Crystal record: ScTiCuAl3 (P-6m2)

ScTiCuAl3 was modelled from Sc2CuGa3 (P3m1; itself a constructed crystal) by replacing Ga by Al, then making a 2 + 2 superlattice of Sc and Ti (0001) planes.

How was it computed?
Structure relaxed by r2SCAN in our DFT code. Also run on that structure: the hybrid HSE06 (our DFT code). Relaxed separately: PBEsol (GPAW) and the machine-learned potential MACE-MPA-0.

Computing times, on virtual CPUs of a shared AMD EPYC server
Method | k-points | One run
r2SCAN (our DFT code) | 9×9×3 | 67 s on 1 CPU
r2SCAN (GPAW) | 9×9×3 | not given
PBEsol (GPAW) | 9×9×3 | not given
revTPSS (VASP) | 9×9×3 | not given
OFR2 (VASP) | 9×9×3 | not given
HSE06 (our DFT code) | 9×9×3 | 89 s on 8 CPUs
MACE-MPA-0 | n/a | under 1 s on 1 CPU
One run is the wall time to compute the 12-atom cell from scratch, at fixed geometry with those k-points, plus any analysis of its bands, orbitals and charges, which differs between methods.

HSE06 tends to make a metal's bands too wide and its moments too large, so a GGA is often nearer to measurement. The density of states is a broadened average over interpolated bands, and can be 20% or more from the value at the Fermi level itself.

Where are the atoms?
The crystal is hexagonal (P-6m2). Its primitive cell in extended XYZ format, in Å:
12
Lattice="4.3304 0 0 -2.1652 3.7502 0 0 0 12.0888" pbc="T T T"
Ti 0 0 6.036
Ti 0 0 8.867
Sc 0 0 11.948
Sc 0 0 2.955
Cu 0 2.5 1.407
Cu 0 2.5 7.452
Al 0 2.5 4.706
Al 0 2.5 10.198
Al 2.165 1.25 1.407
Al 2.165 1.25 7.452
Al 2.165 1.25 4.511
Al 2.165 1.25 10.392

What does the calculation predict?
Property | r2SCAN | HSE06 | PBEsol | MACE-MPA-0
Formation energy (eV/atom) | −0.411 | n/a | −0.380 | −0.358
Volume per atom (Å³) | 16.36 | n/a | 16.15 | 16.39
Bulk modulus (GPa) | n/a | n/a | n/a | 88
Density of states within 0.4 eV of E_F (states/eV per atom) | 0.54 | 0.43 | 0.60 | n/a

It has no band gap in r2SCAN, and the states at the Fermi level are mainly Ti d and Sc d. It has none in HSE06 either.

What is known of its stability?
At 0 K, MACE-MPA-0 finds a vibration that is very soft or unstable.